Relaxed structures: I4/mmm TiGa3(101) on Pmmn TaNi3(100)

4 cells of TiGa3(101) on 3 of TaNi3(100), with [11-1] along [010]; the film is strained by −0.4% and −4.1% in the plane and +2.1% along its normal. The learned potential PET-MAD placed the film on the substrate, for up to three pairs of terminations. DFT then relaxed up to 6 Å on each side of the interface, with the rest of the substrate held and the rest of the film rigid, and the same atoms of each slab alone.

The interface (48 Ga, 54 Ni, 18 Ta and 16 Ti atoms), relaxed in r2SCAN+rVV10:
136
Lattice="0 5.0429 0 -13.4785 0 0 0 0 38.4" pbc="T T F"
Ni -11.958 1.3 6.633
Ni -7.466 1.3 6.633
Ni -2.973 1.3 6.633
Ni -9.75 2.522 6.623
Ni -5.258 2.522 6.623
Ni -0.765 2.522 6.623
Ni -11.958 3.746 6.631
Ni -7.465 3.746 6.631
Ni -2.973 3.746 6.631
Ta -9.671 0.001 6.692
Ta -5.178 0.001 6.692
Ta -0.685 0.001 6.692
Ni -12.689 0.001 8.691
Ni -8.197 0.001 8.691
Ni -3.704 0.001 8.691
Ni -10.515 1.256 8.7
Ni -6.022 1.256 8.7
Ni -1.529 1.256 8.7
Ta -12.804 2.523 8.682
Ta -8.311 2.523 8.682
Ta -3.818 2.523 8.682
Ni -10.515 3.787 8.699
Ni -6.023 3.787 8.699
Ni -1.53 3.787 8.699
Ta -9.665 0.001 10.795
Ta -5.172 0.001 10.795
Ta -0.679 0.001 10.795
Ni -11.944 1.257 10.787
Ni -7.451 1.257 10.787
Ni -2.958 1.257 10.787
Ni -9.798 2.522 10.791
Ni -5.305 2.522 10.791
Ni -0.812 2.522 10.791
Ni -11.944 3.786 10.787
Ni -7.451 3.786 10.787
Ni -2.958 3.786 10.787
Ni -8.154 0 12.894
Ni -3.679 0.012 12.886
Ni -10.518 1.261 12.879
Ni -6.037 1.28 12.892
Ni -1.539 1.261 12.893
Ta -12.821 2.507 12.878
Ta -8.304 2.523 12.905
Ta -3.821 2.532 12.887
Ni -10.52 3.753 12.872
Ni -6.035 3.797 12.896
Ni -1.54 3.772 12.89
Ni -12.665 5.035 12.886
Ni -5.347 2.561 14.947
Ni -11.934 3.753 14.926
Ta -9.671 5.007 14.925
Ta -5.161 0.037 14.981
Ni -11.923 1.24 14.971
Ni -7.476 1.26 15.031
Ni -2.942 1.295 14.987
Ni -9.737 2.462 15.011
Ni -0.806 2.535 15.018
Ni -2.934 3.842 14.983
Ta -0.685 5.039 14.984
Ni -7.473 3.764 15.062
Ta -3.842 2.638 16.936
Ni -10.548 3.66 16.947
Ni -12.63 4.946 16.926
Ni -8.205 0.013 17.049
Ta -12.739 2.471 17.041
Ni -3.67 0.1 17.148
Ni -10.492 1.16 17.123
Ni -6.049 1.314 17.052
Ni -1.474 1.262 17.12
Ni -6.001 3.963 17.083
Ta -8.303 2.519 17.246
Ni -1.499 3.794 17.288
Ga -9.691 4.5 18.873
Ga -13.367 0.544 18.961
Ga -6.079 2.719 18.996
Ga -2.838 1.606 19.073
Ti -7.104 0.29 19.436
Ti -10.805 1.823 19.538
Ti -3.86 4.172 19.552
Ti -0.573 3.016 19.69
Ga -8.294 2.831 20.345
Ga -11.691 4.206 20.507
Ga -4.848 1.489 20.708
Ga -1.555 0.336 20.786
Ga -9.221 0.38 21.297
Ga -5.869 4.011 21.369
Ga -12.622 1.614 21.452
Ga -2.514 2.852 21.466
Ga -10.204 2.837 22.248
Ga -6.893 1.531 22.317
Ga -0.072 4.08 22.417
Ga -3.497 0.252 22.464
Ti -7.828 4.041 23.149
Ti -11.158 0.271 23.189
Ti -1.081 1.531 23.25
Ti -4.463 2.761 23.224
Ga -5.468 0.208 24.098
Ga -8.808 1.498 24.065
Ga -12.124 2.738 24.089
Ga -2.032 3.987 24.129
Ga -13.145 0.172 24.966
Ga -3.036 1.432 24.966
Ga -6.405 2.693 24.966
Ga -9.775 3.954 24.966
Ga -7.381 0.146 25.85
Ga -10.751 1.407 25.85
Ga -0.642 2.667 25.85
Ga -4.011 3.928 25.85
Ti -1.615 0.112 26.724
Ti -4.985 1.373 26.724
Ti -8.354 2.633 26.724
Ti -11.724 3.894 26.724
Ga -9.331 0.07 27.588
Ga -12.701 1.331 27.588
Ga -2.592 2.592 27.588
Ga -5.962 3.853 27.588
Ga -3.572 0.033 28.477
Ga -6.941 1.293 28.477
Ga -10.311 2.554 28.477
Ga -0.202 3.815 28.477
Ga -1.183 1.246 29.298
Ga -4.552 2.506 29.298
Ga -7.922 3.767 29.298
Ga -11.292 5.028 29.298
Ti -8.901 1.197 30.243
Ti -12.271 2.458 30.243
Ti -2.162 3.719 30.243
Ti -5.531 4.979 30.243
Ga -3.195 0.998 31.168
Ga -6.565 2.259 31.168
Ga -9.935 3.52 31.168
Ga -13.304 4.781 31.168
Ga -11.035 0.655 31.838
Ga -0.926 1.916 31.838
Ga -4.296 3.177 31.838
Ga -7.666 4.438 31.838

The strained slab of I4/mmm TiGa3(101) alone (48 Ga and 16 Ti atoms), relaxed in r2SCAN+rVV10:
64
Lattice="0 5.0429 0 -13.4785 0 0 0 0 26.88" pbc="T T F"
Ga -12.998 0.589 6.922
Ga -2.889 1.849 6.922
Ga -6.259 3.11 6.922
Ga -9.628 4.371 6.922
Ti -7.295 0.402 7.817
Ti -10.665 1.663 7.817
Ti -0.556 2.924 7.817
Ti -3.925 4.184 7.817
Ga -1.549 0.306 8.51
Ga -4.919 1.567 8.51
Ga -8.289 2.828 8.51
Ga -11.658 4.089 8.51
Ga -9.297 0.199 9.512
Ga -12.667 1.46 9.512
Ga -2.558 2.72 9.512
Ga -5.928 3.981 9.512
Ga -3.501 0.267 10.407
Ga -6.87 1.528 10.407
Ga -10.24 2.788 10.407
Ga -0.131 4.049 10.407
Ti -11.201 0.249 11.331
Ti -1.092 1.51 11.331
Ti -4.461 2.771 11.331
Ti -7.831 4.032 11.331
Ga -5.429 0.233 12.174
Ga -8.798 1.494 12.174
Ga -12.168 2.754 12.174
Ga -2.059 4.015 12.174
Ga -13.155 0.173 13.072
Ga -3.046 1.434 13.072
Ga -6.416 2.695 13.072
Ga -9.786 3.955 13.072
Ga -7.392 0.147 13.956
Ga -10.761 1.408 13.956
Ga -0.652 2.669 13.956
Ga -4.022 3.929 13.956
Ti -1.626 0.113 14.83
Ti -4.995 1.374 14.83
Ti -8.365 2.635 14.83
Ti -11.735 3.896 14.83
Ga -9.342 0.072 15.694
Ga -12.712 1.333 15.694
Ga -2.603 2.594 15.694
Ga -5.972 3.854 15.694
Ga -3.582 0.034 16.583
Ga -6.952 1.295 16.583
Ga -10.322 2.556 16.583
Ga -0.213 3.817 16.583
Ga -1.193 1.247 17.404
Ga -4.563 2.508 17.404
Ga -7.933 3.769 17.404
Ga -11.302 5.029 17.404
Ti -8.912 1.199 18.349
Ti -12.281 2.46 18.349
Ti -2.172 3.72 18.349
Ti -5.542 4.981 18.349
Ga -3.206 1 19.274
Ga -6.575 2.261 19.274
Ga -9.945 3.521 19.274
Ga -13.315 4.782 19.274
Ga -11.046 0.657 19.944
Ga -0.937 1.918 19.944
Ga -4.307 3.178 19.944
Ga -7.676 4.439 19.944

The interface (48 Ga, 54 Ni, 18 Ta and 16 Ti atoms), relaxed in r2SCAN+rVV10:
136
Lattice="0 5.0429 0 -13.4785 0 0 0 0 38.4" pbc="T T F"
Ni -11.958 1.3 6.538
Ni -7.466 1.3 6.538
Ni -2.973 1.3 6.538
Ni -9.75 2.522 6.529
Ni -5.258 2.522 6.529
Ni -0.765 2.522 6.529
Ni -11.958 3.746 6.536
Ni -7.465 3.746 6.536
Ni -2.973 3.746 6.536
Ta -9.671 0.001 6.598
Ta -5.178 0.001 6.598
Ta -0.685 0.001 6.598
Ni -12.689 0.001 8.597
Ni -8.197 0.001 8.597
Ni -3.704 0.001 8.597
Ni -10.515 1.256 8.605
Ni -6.022 1.256 8.605
Ni -1.529 1.256 8.605
Ta -12.804 2.523 8.587
Ta -8.311 2.523 8.587
Ta -3.818 2.523 8.587
Ni -10.515 3.787 8.604
Ni -6.023 3.787 8.604
Ni -1.53 3.787 8.604
Ta -9.665 0.001 10.701
Ta -5.172 0.001 10.701
Ta -0.679 0.001 10.701
Ni -11.944 1.257 10.692
Ni -7.451 1.257 10.692
Ni -2.958 1.257 10.692
Ni -9.798 2.522 10.696
Ni -5.305 2.522 10.696
Ni -0.812 2.522 10.696
Ni -11.944 3.786 10.692
Ni -7.451 3.786 10.692
Ni -2.958 3.786 10.692
Ni -12.662 0.005 12.791
Ni -3.675 0.005 12.811
Ni -10.528 1.266 12.777
Ni -6.018 1.262 12.806
Ni -1.55 1.277 12.799
Ta -12.816 2.528 12.784
Ta -8.299 2.517 12.787
Ta -3.826 2.522 12.809
Ni -10.528 3.775 12.774
Ni -6.023 3.776 12.809
Ni -1.549 3.782 12.799
Ni -8.152 5.036 12.787
Ni -9.806 2.521 14.824
Ta -9.657 5.037 14.841
Ta -0.716 0.022 14.87
Ni -7.428 1.221 14.893
Ni -11.969 1.284 14.858
Ni -2.969 1.289 14.932
Ni -5.279 2.526 14.938
Ni -0.791 2.542 14.902
Ni -11.961 3.793 14.866
Ni -7.437 3.753 14.915
Ni -2.964 3.784 14.93
Ta -5.163 5.021 14.911
Ni -12.688 0.027 16.855
Ni -10.562 1.262 16.875
Ta -8.353 2.446 16.874
Ni -10.551 3.796 16.895
Ni -3.658 0.057 16.983
Ni -5.934 1.262 16.954
Ni -1.549 1.328 17.006
Ta -12.805 2.552 17.02
Ta -3.805 2.595 17.044
Ni -1.523 3.828 16.99
Ni -8.228 4.986 17.024
Ni -6.046 3.775 17.157
Ga -9.853 0.028 18.773
Ga -0.511 0.063 18.755
Ga -6.987 0.955 18.952
Ga -10.606 2.564 18.991
Ga -4.757 4.673 18.989
Ga -7.618 3.524 19.179
Ga -2.806 1.337 19.303
Ga -13.127 2.581 19.752
Ti -5.298 2.427 20.421
Ti -2.085 3.73 20.368
Ti -11.972 0.029 20.463
Ti -8.742 1.417 20.698
Ga -1.086 1.201 21.303
Ga -4.383 5.002 21.407
Ga -11.092 2.562 21.479
Ga -7.754 3.85 21.566
Ga -3.382 2.437 22.216
Ga -0.054 3.744 22.208
Ga -6.708 1.204 22.266
Ga -10.147 4.984 22.297
Ga -12.557 1.164 23.118
Ga -5.756 3.667 23.14
Ga -2.411 4.918 23.125
Ga -9.156 2.449 23.193
Ti -4.787 1.133 24.019
Ti -1.451 2.388 24.003
Ti -11.583 3.662 24.032
Ti -8.174 4.95 24.034
Ga -10.577 1.099 24.903
Ga -7.208 2.36 24.903
Ga -3.838 3.621 24.903
Ga -0.468 4.881 24.903
Ga -2.865 1.071 25.787
Ga -12.974 2.332 25.787
Ga -9.604 3.593 25.787
Ga -6.235 4.854 25.787
Ga -8.629 1.046 26.671
Ga -5.259 2.307 26.671
Ga -1.889 3.567 26.671
Ga -11.998 4.828 26.671
Ti -0.913 0.999 27.517
Ti -11.022 2.26 27.517
Ti -7.652 3.52 27.517
Ti -4.283 4.781 27.517
Ga -6.683 0.98 28.438
Ga -3.313 2.24 28.438
Ga -13.422 3.501 28.438
Ga -10.053 4.762 28.438
Ga -12.474 1.024 29.311
Ga -9.104 2.285 29.311
Ga -5.734 3.545 29.311
Ga -2.365 4.806 29.311
Ga -4.743 0.953 30.269
Ga -1.374 2.214 30.269
Ga -11.482 3.475 30.269
Ga -8.113 4.735 30.269
Ti -10.487 0.857 31.026
Ti -7.118 2.118 31.026
Ti -3.748 3.379 31.026
Ti -0.378 4.639 31.026
Ga -2.732 0.725 31.919
Ga -12.841 1.986 31.919
Ga -9.471 3.246 31.919
Ga -6.102 4.507 31.919

The strained slab of I4/mmm TiGa3(101) alone (48 Ga and 16 Ti atoms), relaxed in r2SCAN+rVV10:
64
Lattice="0 5.0429 0 -13.4785 0 0 0 0 26.88" pbc="T T F"
Ga -0.796 0.629 6.909
Ga -10.909 1.898 6.911
Ga -7.536 3.151 6.909
Ga -4.17 4.42 6.912
Ga -6.429 0.262 7.584
Ga -3.053 1.523 7.584
Ga -13.168 2.783 7.584
Ga -9.793 4.045 7.584
Ti -12.125 0.048 8.502
Ti -8.758 1.309 8.504
Ti -5.385 2.569 8.502
Ti -2.019 3.831 8.504
Ga -1.042 1.258 9.449
Ga -7.781 3.78 9.449
Ga -11.151 2.519 9.45
Ga -4.412 5.041 9.451
Ga -6.801 1.23 10.28
Ga -3.431 2.49 10.281
Ga -0.061 3.751 10.28
Ga -10.17 5.011 10.281
Ga -12.552 1.161 11.162
Ga -9.183 2.422 11.162
Ga -5.813 3.682 11.163
Ga -2.443 4.943 11.163
Ti -4.84 1.134 12.031
Ti -1.47 2.395 12.031
Ti -11.579 3.656 12.03
Ti -8.21 4.917 12.031
Ga -10.601 1.088 12.921
Ga -7.231 2.349 12.921
Ga -3.861 3.61 12.921
Ga -0.492 4.87 12.921
Ga -2.888 1.061 13.805
Ga -12.997 2.321 13.805
Ga -9.628 3.582 13.805
Ga -6.258 4.843 13.805
Ga -8.652 1.035 14.689
Ga -5.282 2.296 14.689
Ga -1.913 3.556 14.689
Ga -12.022 4.817 14.689
Ti -0.936 0.988 15.535
Ti -11.045 2.249 15.535
Ti -7.676 3.509 15.535
Ti -4.306 4.77 15.535
Ga -6.707 0.969 16.456
Ga -3.337 2.23 16.456
Ga -13.446 3.49 16.456
Ga -10.076 4.751 16.456
Ga -12.497 1.013 17.329
Ga -9.127 2.274 17.329
Ga -5.758 3.535 17.329
Ga -2.388 4.795 17.329
Ga -4.767 0.942 18.288
Ga -1.397 2.203 18.288
Ga -11.506 3.464 18.288
Ga -8.136 4.724 18.288
Ti -10.511 0.846 19.045
Ti -7.141 2.107 19.045
Ti -3.771 3.368 19.045
Ti -0.402 4.628 19.045
Ga -2.755 0.714 19.937
Ga -12.864 1.975 19.937
Ga -9.495 3.235 19.937
Ga -6.125 4.496 19.937
